Relaxed surfaces of Sr2AgAsTe2Li2 (P63/mmc)

Miller indices refer to the conventional cell with roughly a = 4.6 Å, c = 23.9 Å. A slab's termination, or an adsorbate's site, needn't be the most stable one. Unless it was free, the lattice is the bulk crystal's, which may come from another functional.

A (0001) slab (2 Ag, 2 As, 4 Li, 4 Sr and 4 Te atoms), relaxed in r2SCAN+rVV10:
16
Lattice="4.5667 0 0 -2.2833 3.9548 0 0 0 37.2161" pbc="T T F"
Li 0 2.637 7.876
Te 2.283 1.318 8.591
Sr 0 0 10.623
Ag 2.283 1.318 12.684
As 0 2.637 12.686
Sr 0 0 14.751
Te 2.283 1.318 16.743
Li 0 2.637 17.667
Li 2.283 1.318 19.549
Te 0 2.637 20.473
Sr 0 0 22.466
As 2.283 1.318 24.53
Ag 0 2.637 24.532
Sr 0 0 26.593
Te 0 2.637 28.626
Li 2.283 1.318 29.34
